Relaxed point defects in SrZn2O3 (Immm)

Each is one defect in a periodic cell, named by the atoms that it adds and removes. Nearby atoms may have rearranged, and its site needn't be the most stable one. Unless it was free, the lattice is the bulk crystal's, which may come from another functional.

One interstitial N atom (NO72Sr24Zn48, atomic moments summing to 0.7 μB), relaxed in r2SCAN:
145
Lattice="-9.9667 8.5206 0 -9.9667 -8.5206 0 0 8.5206 10.4315" pbc="T T T"
Sr -9.906 -8.22 0
O -11.574 -6.33 0
O -8.229 -6.317 0
Sr -13.251 -4.246 0
Sr -9.936 -4.207 0
Sr -6.619 -4.235 0
O -14.652 -2.13 0
O -11.488 -2.13 0
O -8.215 -2.131 0
O -4.892 -2.131 0.001
Sr -9.937 -0.054 0
Sr -16.556 0.034 0
Sr -13.25 -0.014 0
Sr -6.622 -0.026 0
Sr -3.332 0.096 0
O -14.878 2.141 0
O -11.572 2.07 0
O -8.23 2.057 0
O -4.912 2.119 0
Sr -9.904 3.961 0
Sr -13.297 4.162 0
Sr -6.589 4.226 0
N -11.702 6.391 0
O -10.312 6.391 0
O -7.7 6.39 0
Zn -8.34 6.391 1.839
Zn -14.965 -2.13 1.928
Zn -11.623 -2.131 1.966
Zn -8.289 -2.13 1.984
Zn -4.947 -2.13 1.966
Zn -14.949 2.113 1.969
Zn -11.628 2.091 1.977
Zn -8.277 2.092 1.982
Zn -4.983 2.146 1.969
Zn -18.243 2.169 1.982
Zn -1.662 2.17 1.977
O -11.639 4.238 2.047
O -8.322 4.231 2.042
Zn -11.684 6.391 2.038
O -11.639 8.543 2.047
O -8.321 8.55 2.041
O -11.63 -4.241 2.089
O -8.298 -4.241 2.087
O -14.958 0.002 2.07
O -11.629 -0.02 2.088
O -8.298 -0.02 2.087
O -4.98 0.001 2.068
O -14.946 4.258 2.068
O -4.992 4.258 2.07
O -13.293 -2.13 3.148
O -13.285 2.122 3.143
O -9.959 2.115 3.136
O -3.319 2.138 3.143
O -9.965 6.391 3.122
O -6.657 6.391 3.121
O -9.959 10.666 3.135
O -9.957 -2.13 3.165
O -6.619 -2.13 3.153
Zn -16.635 -0.022 3.231
O -16.599 2.137 3.154
O -6.633 2.123 3.154
Zn -9.97 4.266 3.225
Zn -6.668 4.283 3.231
O -13.302 6.39 3.209
Zn -9.97 8.515 3.224
Zn -9.962 -4.246 3.274
Zn -13.303 -0.017 3.259
Zn -9.962 -0.014 3.276
Zn -6.63 -0.017 3.271
Zn -3.325 0.023 3.256
Zn -13.291 4.237 3.256
Zn -16.596 4.277 3.271
Zn -3.337 4.276 3.259
Sr -11.63 -2.131 5.205
O -13.301 0.016 5.217
O -9.984 0.005 5.24
O -6.666 -0.004 5.234
Sr -14.958 2.129 5.216
Sr -11.629 2.131 5.216
Sr -8.309 2.131 5.216
Sr -4.991 2.13 5.216
O -13.303 4.243 5.215
O -3.336 4.244 5.217
O -16.634 4.264 5.234
O -9.985 4.255 5.193
O -6.667 4.265 5.198
Sr -14.958 6.391 5.234
Sr -11.63 6.39 5.226
Sr -8.312 6.391 5.174
Sr -4.991 6.391 5.198
O -13.301 8.537 5.215
O -9.983 8.526 5.192
O -6.666 8.516 5.198
Sr -11.629 10.651 5.216
Sr -8.309 10.651 5.216
O -9.985 12.776 5.239
Sr -8.312 -2.13 5.258
Zn -9.97 -0.005 7.208
Zn -3.325 4.237 7.175
Zn -16.634 4.283 7.201
Zn -13.304 4.277 7.173
Zn -9.962 4.274 7.157
Zn -6.629 4.278 7.161
O -3.335 6.39 7.221
Zn -16.635 8.499 7.2
Zn -13.303 8.504 7.173
Zn -9.962 8.506 7.156
Zn -6.63 8.503 7.161
Zn -3.324 8.543 7.175
Zn -9.969 12.786 7.206
O -9.965 -2.13 7.309
O -13.286 2.138 7.288
O -9.96 2.145 7.297
O -6.632 2.138 7.277
O -16.625 6.391 7.311
O -13.293 6.39 7.283
O -9.958 6.39 7.266
O -6.619 6.39 7.279
O -13.285 10.642 7.288
O -9.959 10.635 7.296
O -6.633 10.643 7.277
O -11.629 4.28 8.343
O -8.297 4.28 8.345
O -11.629 8.501 8.343
O -8.298 8.501 8.345
O -11.638 0.022 8.385
O -8.32 0.031 8.39
Zn -8.277 2.169 8.449
O -14.958 4.258 8.362
O -4.979 4.259 8.364
Zn -8.289 6.39 8.448
Zn -1.718 6.389 8.394
O -14.957 8.523 8.361
O -4.979 8.522 8.364
Zn -8.277 10.612 8.449
O -11.638 12.759 8.384
O -8.321 12.751 8.39
Zn -11.629 2.17 8.454
Zn -14.966 6.391 8.504
Zn -11.623 6.39 8.465
Zn -4.946 6.39 8.466
Zn -14.949 10.634 8.462
Zn -11.628 10.611 8.454
Zn -4.983 10.666 8.462
Zn -18.307 6.391 8.592

One interstitial C atom (CO27Sr9Zn18, charge +2), loosely relaxed in r2SCAN:
55
Lattice="4.9834 6.3905 5.2158 -4.9834 6.3905 5.2158 4.9834 -6.3905 5.2158" pbc="T T T"
Zn -1.611 2.117 1.897
O 1.704 -0.094 2.089
Zn 1.733 2.117 2.231
Zn 0.072 0.039 3.23
O -0.001 2.12 3.172
Sr 1.76 -2.012 5.199
O 3.384 -0.061 5.194
O 0.092 0.041 5.202
Sr -1.633 2.114 5.212
Sr 1.714 2.119 5.188
O 0.086 4.198 5.206
O 3.384 4.292 5.19
Sr -1.618 5.96 5.211
Sr 1.768 6.24 5.199
O 3.379 2.114 7.088
O 0.034 6.538 7.114
Zn 0.07 0.02 7.166
Zn 3.385 -0.027 7.182
Zn 6.658 0.048 7.219
Zn 0.072 4.212 7.172
Zn 6.666 4.184 7.223
Zn 3.385 4.255 7.176
Zn -0.027 8.508 7.246
O 3.441 -2.117 7.296
O 6.685 -2.065 7.299
O 0.039 2.116 7.271
O 6.714 2.115 7.292
O 3.44 6.348 7.292
Zn 1.746 2.117 8.175
O 1.687 -0.147 8.308
O -1.556 4.267 8.308
O 1.691 4.38 8.311
O 1.728 8.507 8.332
Zn 4.957 2.118 8.364
Zn -1.591 6.361 8.428
Zn 1.697 6.45 8.391
Zn 5.057 -2.188 8.45
O 5.007 0.146 8.505
Zn -1.621 2.112 8.505
O 5.008 4.09 8.497
O -1.622 8.503 8.487
C 2.236 2.115 10.015
O 7.962 2.113 10.417
Sr 0.034 4.421 10.408
Sr 3.385 4.664 10.422
O 1.657 6.444 10.42
Sr 0.06 8.509 10.418
O 1.663 10.566 10.425
Sr 0.043 12.587 10.41
O 3.412 2.118 10.547
O 1.208 2.113 10.807
O 5.02 4.085 12.331
O 3.424 6.348 13.517
Zn 6.68 4.175 13.613
Zn 3.392 4.255 13.639

One interstitial C atom (CO27Sr9Zn18, charge +4), loosely relaxed in r2SCAN:
55
Lattice="4.9834 6.3905 5.2158 -4.9834 6.3905 5.2158 4.9834 -6.3905 5.2158" pbc="T T T"
O 1.762 0.014 2.033
Zn -1.649 2.176 1.981
Zn 1.721 2.187 1.98
O 0.04 2.064 3.096
Zn 0.097 -0.011 3.219
Sr 1.621 1.783 5.058
O -0.636 4.287 5.145
O 3.314 -4.235 5.202
Sr 1.697 -2.165 5.247
O 3.325 -0.014 5.239
Sr 4.978 -2.116 5.268
O 2.427 4.131 5.83
Zn 4.344 4.606 6.644
C 2.385 3.619 7.019
Zn -0.217 4.29 7
Zn -3.136 4.237 7.074
Zn 3.308 -0.205 7.19
Zn 6.69 -0.074 7.167
O 6.8 2.077 7.161
O 3.009 2.478 7.198
O 3.455 6.32 7.191
Zn 0.048 8.546 7.214
O 0.011 2.069 7.267
O 0.074 6.375 7.319
O 3.285 -2.179 7.355
O 6.558 -2.108 7.391
O 1.731 4.147 7.996
O 4.936 0.228 8.198
O 5.118 4.137 8.342
O 1.71 -0.027 8.385
Zn -1.637 2.152 8.444
O -1.624 4.253 8.368
Zn -1.6 6.344 8.447
Zn 1.772 6.405 8.373
O 1.709 8.512 8.424
O -1.616 8.621 8.448
Zn 4.936 -2.204 8.536
Zn 1.494 1.946 8.535
Zn 5.234 2.158 8.486
Sr 3.42 4.225 10.324
O 1.72 6.183 10.325
Sr 3.395 0.201 10.393
Sr 6.656 0.151 10.419
Sr 0.076 0.403 10.388
O 1.702 2.294 10.406
O 4.99 6.301 10.391
Sr 0.097 8.18 10.404
Sr 3.386 8.311 10.386
O 5.047 2.118 10.454
O 0.751 10.682 10.544
Zn 4.966 6.305 12.387
O 5.025 4.252 12.461
Zn 3.352 4.245 13.547
O 3.353 6.251 13.703
Zn 6.549 4.237 13.808

One interstitial C atom (CO27Sr9Zn18, atomic moments summing to 1.4 μB), loosely relaxed in r2SCAN:
55
Lattice="4.9834 6.3905 5.2158 -4.9834 6.3905 5.2158 4.9834 -6.3905 5.2158" pbc="T T T"
O 1.559 -0.015 2.015
Zn 1.571 2.139 2.009
O -0.093 2.085 3.16
Sr 4.916 -6.061 5.228
Sr 4.902 -2.15 5.228
O 3.249 -0.094 5.227
Sr 4.922 1.753 5.228
Sr 1.588 2.014 5.229
O -2.471 4.239 5.228
O 0.48 4.236 5.227
C 3.583 4.231 5.229
O 4.899 4.241 5.229
Zn 6.594 4.236 6.99
Zn -0.109 4.24 7.081
Zn 3.207 -0.083 7.239
Zn 6.56 -0.061 7.218
O 6.541 2.094 7.231
Zn 3.197 4.234 7.239
Zn -0.064 8.548 7.225
Zn 3.198 8.555 7.24
O 3.255 -2.154 7.342
O 6.555 -2.155 7.299
O -0.093 2.085 7.298
O 3.226 2.065 7.301
O -0.088 6.393 7.292
O 3.227 6.406 7.295
O -1.732 4.236 8.33
O 4.916 4.241 8.33
O 1.559 -0.012 8.442
O 4.898 0.002 8.375
Zn 4.92 2.159 8.449
O 1.567 4.238 8.372
Zn -1.776 6.309 8.43
Zn 1.572 6.334 8.446
Zn 4.92 6.325 8.448
O -1.758 8.454 8.374
O 1.555 8.489 8.443
Zn 1.569 2.142 8.451
Zn 4.878 -2.152 8.588
Zn 1.613 10.633 8.681
Sr 3.291 0.14 10.442
Sr 6.567 0.071 10.443
O 1.616 2.184 10.445
O 4.953 2.166 10.444
O 8.23 2.18 10.446
Sr 3.267 4.238 10.444
Sr 6.578 4.239 10.444
O 1.623 6.29 10.44
O 4.956 6.315 10.446
Sr 3.287 8.338 10.444
Zn 4.919 6.322 12.444
O 4.918 4.24 12.559
O 3.225 6.404 13.594
Zn 3.199 4.233 13.651
Zn 3.2 8.554 13.651

One interstitial C atom (CO27Sr9Zn18, charge -2), loosely relaxed in r2SCAN:
55
Lattice="4.9834 6.3905 5.2158 -4.9834 6.3905 5.2158 4.9834 -6.3905 5.2158" pbc="T T T"
O 1.537 -0.078 1.967
Zn 1.564 2.136 1.987
O -0.039 2.107 3.191
Sr 4.851 -6.181 5.22
Sr 4.917 -2.162 5.219
O 3.252 -0.144 5.22
Sr 4.855 1.842 5.221
Sr 1.692 2.08 5.222
O -2.217 4.222 5.223
O 0.579 4.231 5.22
C 3.633 4.215 5.218
Sr 1.691 6.377 5.217
Zn 6.528 4.227 6.843
Zn -0.111 4.231 7.033
Zn 3.214 4.24 7.113
Zn 6.547 -0.071 7.201
O -0.041 2.108 7.248
O 6.516 2.141 7.189
O -0.04 6.351 7.245
Zn -0.054 8.551 7.213
O 3.279 -2.167 7.329
O 6.604 -2.164 7.291
Zn 3.209 -0.131 7.256
Zn 3.209 8.579 7.257
O 3.229 1.902 7.402
O 3.233 6.54 7.405
O -1.706 4.227 8.328
O -1.755 8.298 8.254
O 4.947 -0.043 8.408
Zn 1.564 2.137 8.449
Zn 4.93 2.159 8.439
O 1.624 4.227 8.363
O 4.867 4.229 8.377
Zn -1.776 6.264 8.4
Zn 1.561 6.32 8.45
Zn 4.946 6.304 8.443
O 1.532 -0.082 8.467
O 1.532 8.531 8.465
Zn 4.877 -2.161 8.622
Zn 1.545 10.617 8.813
Sr 3.299 0.183 10.43
O 4.974 2.15 10.434
O 1.597 2.167 10.433
O 8.228 2.201 10.437
Sr 3.261 4.228 10.439
Sr 6.571 4.232 10.436
O 1.606 6.285 10.433
O 4.971 6.302 10.434
Sr 3.306 8.269 10.434
O 0.177 10.613 10.433
Zn 4.937 6.305 12.427
O 4.868 4.229 12.497
O 3.23 6.546 13.467
Zn 3.206 8.583 13.615
Zn 3.21 4.238 13.756

One interstitial C atom (CO27Sr9Zn18, charge -1, atomic moments summing to 0.6 μB), loosely relaxed in r2SCAN:
55
Lattice="4.9834 6.3905 5.2158 -4.9834 6.3905 5.2158 4.9834 -6.3905 5.2158" pbc="T T T"
O 1.528 -0.04 1.995
Zn 1.569 2.139 2.009
O -0.068 2.112 3.184
Sr 4.894 -6.078 5.229
Sr 4.902 -2.153 5.227
O 3.25 -0.13 5.228
Sr 4.891 1.767 5.228
Sr 1.625 2.037 5.229
O -2.344 4.237 5.231
O 0.521 4.237 5.228
C 3.624 4.236 5.228
Zn 6.521 4.237 6.904
Zn -0.114 4.237 7.067
Zn 6.557 -0.058 7.219
O 6.512 2.123 7.208
Zn 3.182 4.237 7.156
Zn -0.067 8.551 7.224
O 3.248 -2.152 7.347
O 6.582 -2.155 7.289
Zn 3.198 -0.107 7.254
O 3.221 1.97 7.345
O -0.071 2.108 7.276
O -0.069 6.365 7.274
O 3.223 6.507 7.342
Zn 3.195 8.583 7.256
O -1.741 4.236 8.326
O -1.758 8.358 8.329
O 4.919 -0.021 8.394
Zn 4.913 2.165 8.445
O 1.596 4.237 8.38
O 4.866 4.242 8.362
Zn -1.79 6.282 8.417
Zn 1.569 6.335 8.447
Zn 4.91 6.321 8.449
O 1.534 -0.039 8.464
Zn 1.565 2.141 8.451
O 1.53 8.518 8.465
Zn 4.876 -2.149 8.602
Zn 1.544 10.632 8.769
Sr 6.608 0.046 10.443
Sr 3.289 0.151 10.443
O 1.609 2.18 10.445
O 4.962 2.152 10.442
O 8.234 2.211 10.446
Sr 3.259 4.234 10.444
Sr 6.57 4.237 10.445
O 1.614 6.293 10.44
O 4.96 6.324 10.447
Sr 3.287 8.324 10.445
O 0.045 10.626 10.441
Zn 4.915 6.315 12.446
O 4.867 4.238 12.527
O 3.224 6.505 13.546
Zn 3.19 8.581 13.635
Zn 3.181 4.235 13.733

One interstitial C atom (CO27Sr9Zn18, charge +1, atomic moments summing to 0.5 μB), relaxed in r2SCAN:
55
Lattice="4.9834 6.3905 5.2158 -4.9834 6.3905 5.2158 4.9834 -6.3905 5.2158" pbc="T T T"
Zn -1.574 2.116 1.873
Zn 1.718 -2.193 1.991
O 1.728 -0.067 2.051
Zn 1.754 2.112 2.195
Zn 0.091 0.03 3.219
O 0.026 2.115 3.2
Sr 1.779 -2.042 5.192
O 0.09 0.021 5.2
O 3.384 -0.019 5.194
Sr -1.601 2.118 5.2
Sr 1.738 2.115 5.198
O 0.09 4.21 5.198
O 3.385 4.252 5.194
Sr -1.591 6.002 5.177
Sr 1.773 6.274 5.191
O 0.048 6.501 7.131
Zn 0.036 8.509 7.145
Zn 0.086 0.01 7.164
Zn 3.405 -0.013 7.181
Zn 6.701 0.036 7.205
O 3.421 2.118 7.18
Zn 0.081 4.222 7.162
Zn 3.408 4.244 7.18
O 3.443 -2.132 7.27
O 6.712 -2.094 7.266
O 0.052 2.116 7.252
O 6.742 2.116 7.284
O 3.444 6.365 7.268
Zn 1.762 2.121 8.202
O 1.713 -0.141 8.313
O -1.546 4.283 8.316
O 1.712 4.375 8.31
O 1.754 8.507 8.329
Zn 5.077 -2.191 8.432
O 5.037 0.056 8.428
O 5.038 4.175 8.43
Zn -1.581 6.398 8.414
Zn 1.72 6.45 8.387
Zn -1.595 2.113 8.51
Zn 5.059 2.115 8.514
O -1.57 8.506 8.476
C 1.904 2.116 10.108
O 7.977 2.114 10.401
Sr 0.029 4.486 10.399
Sr 3.394 4.618 10.395
O 1.699 6.439 10.413
Sr 0.077 8.504 10.43
O 1.696 10.572 10.414
Sr 0.032 12.529 10.4
O 0.82 2.115 10.813
O 3.005 2.116 10.781
O 5.032 4.124 12.347
O 3.437 6.338 13.531
Zn 3.401 4.226 13.631
Zn 6.701 4.171 13.608

One interstitial C atom (CO27Sr9Zn18, charge +3, atomic moments summing to 0.9 μB), loosely relaxed in r2SCAN:
55
Lattice="4.9834 6.3905 5.2158 -4.9834 6.3905 5.2158 4.9834 -6.3905 5.2158" pbc="T T T"
Zn -1.633 2.119 1.902
O 1.691 -0.042 2.057
Zn 1.698 2.114 2.212
O -0.03 2.123 3.133
Zn 0.064 0.039 3.231
Sr 1.782 -1.999 5.201
O 3.382 -0.027 5.196
O 0.109 0.051 5.204
Sr -1.639 2.112 5.206
Sr 1.725 2.119 5.17
O 0.105 4.186 5.207
O 3.384 4.259 5.195
Sr -1.593 5.929 5.225
Sr 1.785 6.234 5.201
O 3.373 2.118 7.129
O 0.063 6.508 7.142
Zn 0.063 0.023 7.172
Zn 3.401 -0.001 7.192
Zn 6.665 0.035 7.211
Zn 0.064 4.207 7.176
Zn 3.399 4.234 7.192
Zn 6.666 4.193 7.214
O 3.398 -2.064 7.339
O 6.675 -2.118 7.273
O 0.003 2.115 7.261
O 6.724 2.115 7.272
O 3.397 6.299 7.339
Zn 0.018 8.503 7.287
Zn 1.701 2.113 8.14
Zn 5.002 2.122 8.342
O -1.572 4.289 8.295
O 1.735 8.501 8.343
Zn 5.049 -2.18 8.448
O 1.693 -0.008 8.376
O 1.693 4.234 8.379
Zn -1.603 6.372 8.424
Zn 1.69 6.428 8.42
O -1.624 8.503 8.429
O 5.033 0.144 8.5
Zn -1.632 2.112 8.509
O 5.033 4.099 8.5
C 2.276 2.116 10.007
O 3.462 2.117 10.436
O 7.986 2.117 10.426
Sr 0.003 4.438 10.427
Sr 3.392 4.7 10.442
O 1.644 6.421 10.414
Sr 0.055 8.505 10.415
O 1.645 10.589 10.414
Sr 0 12.577 10.428
O 1.222 2.116 10.713
O 5.048 4.108 12.357
O 3.412 6.327 13.509
Zn 3.381 4.242 13.639
Zn 6.676 4.183 13.634

One interstitial S atom (O27SSr9Zn18, charge +2), loosely relaxed in r2SCAN:
55
Lattice="4.9834 6.3905 5.2158 -4.9834 6.3905 5.2158 4.9834 -6.3905 5.2158" pbc="T T T"
O 1.678 0.121 1.935
Zn 1.73 -2.18 1.966
Zn 1.646 2.149 2.22
Zn -1.592 2.16 2.211
Zn 0.024 -0.009 3.204
O 0.028 2.111 3.428
O 3.681 -3.913 4.999
Sr 1.681 -2.075 5.193
O 3.295 0.048 5.231
O -3.151 4.116 5.217
O 3.187 4.112 5.214
O 0.016 4.376 5.229
Sr -1.616 6.313 5.223
Sr 1.663 6.316 5.223
Sr -1.633 2.093 5.263
Sr 1.68 2.078 5.266
S 5.035 -4.554 5.604
O 3.37 6.527 7.138
Zn 3.328 -0.008 7.218
Zn 6.695 0.003 7.217
O 0.027 2.111 7.204
Zn 3.308 4.2 7.176
Zn 0.028 4.294 7.174
Zn 0.03 8.521 7.168
O 3.367 -2.191 7.254
O 6.656 -2.197 7.259
O 3.363 2.108 7.327
O 6.662 2.114 7.338
O 0.026 6.437 7.291
O 5.006 4.328 8.216
O 5.01 -0.028 8.318
Zn -1.604 2.099 8.316
Zn 1.662 2.09 8.301
O -1.647 4.336 8.316
O 1.707 4.356 8.302
Zn 1.761 -2.203 8.442
O 1.694 -0.009 8.417
Zn -1.667 6.413 8.415
Zn 1.731 6.424 8.413
O -1.617 8.491 8.383
O 1.673 8.496 8.382
Zn 5.011 -2.127 8.495
Zn 5.01 2.121 8.482
O 1.387 2.485 10.192
Sr 0.017 12.019 10.32
O 5.007 2.213 10.419
Sr 3.353 4.325 10.406
Sr 0.041 4.691 10.396
O 5.019 6.247 10.437
O 1.745 6.447 10.449
Sr 0.035 8.435 10.427
Zn 5.005 6.328 12.411
O 5.01 4.255 12.63
O 3.341 6.385 13.635
Zn 3.279 4.186 13.655

One interstitial S atom (O27SSr9Zn18, charge +4), relaxed in r2SCAN:
55
Lattice="4.9834 6.3905 5.2158 -4.9834 6.3905 5.2158 4.9834 -6.3905 5.2158" pbc="T T T"
Zn 1.584 2.121 2.02
O 1.537 -0.003 2.156
O -0.076 2.254 3.268
O 4.075 4.166 4.985
Sr 1.484 1.512 5.063
O 1.644 4.046 5.13
Sr 4.964 -6.184 5.236
O 3.333 -0.108 5.23
O -2.859 4.316 5.207
Sr 4.912 -2.17 5.252
S 2.92 3.939 5.943
O 3.086 2.523 6.49
O -0.111 2.241 7.104
Zn 6.612 4.246 7.091
O -0.023 6.161 7.148
Zn 3.275 -0.174 7.173
Zn 6.621 -0.038 7.195
Zn -0.069 8.565 7.208
Zn 3.258 8.597 7.22
O 6.605 -2.121 7.304
O 6.562 2.043 7.251
Zn -0.072 4.203 7.287
O 3.28 6.56 7.334
O 3.229 -2.16 7.357
Zn 3.27 4.695 7.923
O 1.655 0.243 8.2
O -1.7 8.426 8.325
O 1.539 8.463 8.344
Zn 4.954 -2.13 8.373
O 4.869 -0.01 8.413
O 4.994 4.103 8.365
O -1.771 4.225 8.377
Zn -1.692 6.284 8.407
Zn 5.094 2.121 8.536
Zn 1.444 2.164 8.484
Zn 1.494 6.424 8.466
Zn 4.927 6.432 8.479
O 1.567 4.136 8.556
Sr 3.217 0.168 10.442
O 8.27 2.15 10.431
Sr 6.593 4.217 10.432
O 4.793 6.202 10.417
O 1.624 6.293 10.415
Sr 0.03 8.174 10.358
Sr 3.203 8.357 10.426
Sr 6.604 0.318 10.451
O 1.583 2.09 10.488
O 4.925 2.132 10.477
Sr 3.247 4.159 10.632
Zn 4.9 6.336 12.411
O 5.021 4.278 12.576
Zn 3.288 4.24 13.56
O 3.29 6.387 13.621
Zn 3.263 8.54 13.643
Zn 6.59 4.206 13.8

One interstitial S atom (O27SSr9Zn18, charge +1, atomic moments summing to 0.8 μB), loosely relaxed in r2SCAN:
55
Lattice="4.9834 6.3905 5.2158 -4.9834 6.3905 5.2158 4.9834 -6.3905 5.2158" pbc="T T T"
O 1.643 -0.009 2.02
Zn 1.646 2.121 2.042
O -0.031 2.124 3.11
Zn 0.02 0.03 3.217
O 3.397 -4.268 5.214
Sr 1.657 -2.111 5.213
Sr 4.936 -2.109 5.213
O 3.308 -0.044 5.214
O 0.064 0.123 5.214
Sr 1.667 2.125 5.215
Sr 4.922 2.124 5.213
O 0.06 4.122 5.214
O 3.308 4.295 5.213
Sr -1.677 5.791 5.214
Sr 1.65 6.36 5.214
Sr 4.94 6.353 5.214
O 6.626 -2.136 7.235
Zn 0.02 0.031 7.212
Zn 3.292 -0.027 7.192
Zn 6.549 0.038 7.209
O 3.305 2.124 7.245
Zn 0.019 4.217 7.209
Zn 6.549 4.206 7.209
Zn 3.291 4.277 7.189
O -0.049 6.352 7.242
Zn -0.082 8.515 7.167
Zn 3.278 8.515 7.158
O 3.281 -2.137 7.339
O -0.028 2.124 7.318
O 3.281 6.386 7.338
O 6.576 2.122 7.351
O -1.703 4.254 8.303
O 1.592 8.512 8.293
Zn 5.002 -2.173 8.434
O 1.643 -0.01 8.409
O 4.934 -0.038 8.402
Zn 1.649 2.12 8.386
O 1.643 4.252 8.409
O 4.932 4.286 8.4
Zn 1.568 6.427 8.435
O -1.682 8.515 8.398
Zn 4.903 2.125 8.478
Zn -1.691 6.363 8.452
O 1.429 2.12 10.432
S 3.213 2.13 10.428
O 5.301 2.128 10.431
Sr 3.307 4.847 10.429
O 1.571 6.523 10.43
Sr 3.306 8.51 10.43
O 1.572 10.501 10.43
O 4.934 4.287 12.459
O 3.28 6.387 13.521
Zn 6.551 4.205 13.651
Zn 3.291 4.278 13.669
Zn 3.28 8.516 13.701

One interstitial S atom (O27SSr9Zn18, charge +3, atomic moments summing to 0.8 μB), loosely relaxed in r2SCAN:
55
Lattice="4.9834 6.3905 5.2158 -4.9834 6.3905 5.2158 4.9834 -6.3905 5.2158" pbc="T T T"
O 1.689 0.149 1.917
Zn 1.733 -2.192 1.963
Zn -1.659 2.148 2.246
Zn 1.717 2.147 2.242
Zn 0.029 -0.001 3.187
O 0.03 2.128 3.336
O 3.739 -3.954 5.025
Sr 1.661 -2.022 5.195
O 3.285 0.052 5.224
O -3.148 4.117 5.215
O 3.212 4.115 5.215
O 0.032 4.315 5.22
Sr -1.592 6.267 5.217
Sr 1.652 6.269 5.218
Sr -1.622 2.089 5.257
Sr 1.678 2.091 5.257
S 5.002 -4.556 5.658
O 3.352 6.54 7.134
O 3.352 -2.221 7.22
O 6.674 -2.223 7.218
Zn 3.314 0.005 7.212
Zn 6.706 0.007 7.212
O 0.028 2.116 7.222
Zn 3.309 4.197 7.179
Zn 0.03 4.286 7.175
Zn 0.028 8.519 7.162
O 3.38 2.111 7.334
O 6.642 2.113 7.334
O 0.029 6.401 7.311
O 5.013 4.346 8.214
O 5.011 -0.062 8.293
Zn -1.623 2.118 8.279
Zn 1.679 2.115 8.28
O -1.652 4.304 8.34
O 1.713 4.304 8.342
Zn 1.755 -2.188 8.436
O 1.698 0.025 8.443
Zn -1.671 6.414 8.414
Zn 1.73 6.413 8.413
O -1.573 8.503 8.405
O 1.631 8.502 8.405
Zn 5.014 -2.132 8.469
Zn 5.011 2.114 8.494
O 1.276 2.441 10.235
Sr 0.032 11.99 10.334
O 5.009 2.194 10.424
Sr 3.377 4.367 10.412
Sr 0.027 4.752 10.386
O 5.009 6.299 10.423
O 1.752 6.443 10.44
Sr 0.029 8.439 10.444
Zn 5.01 6.355 12.415
O 5.013 4.291 12.613
Zn 3.287 4.202 13.653
O 3.341 6.417 13.659
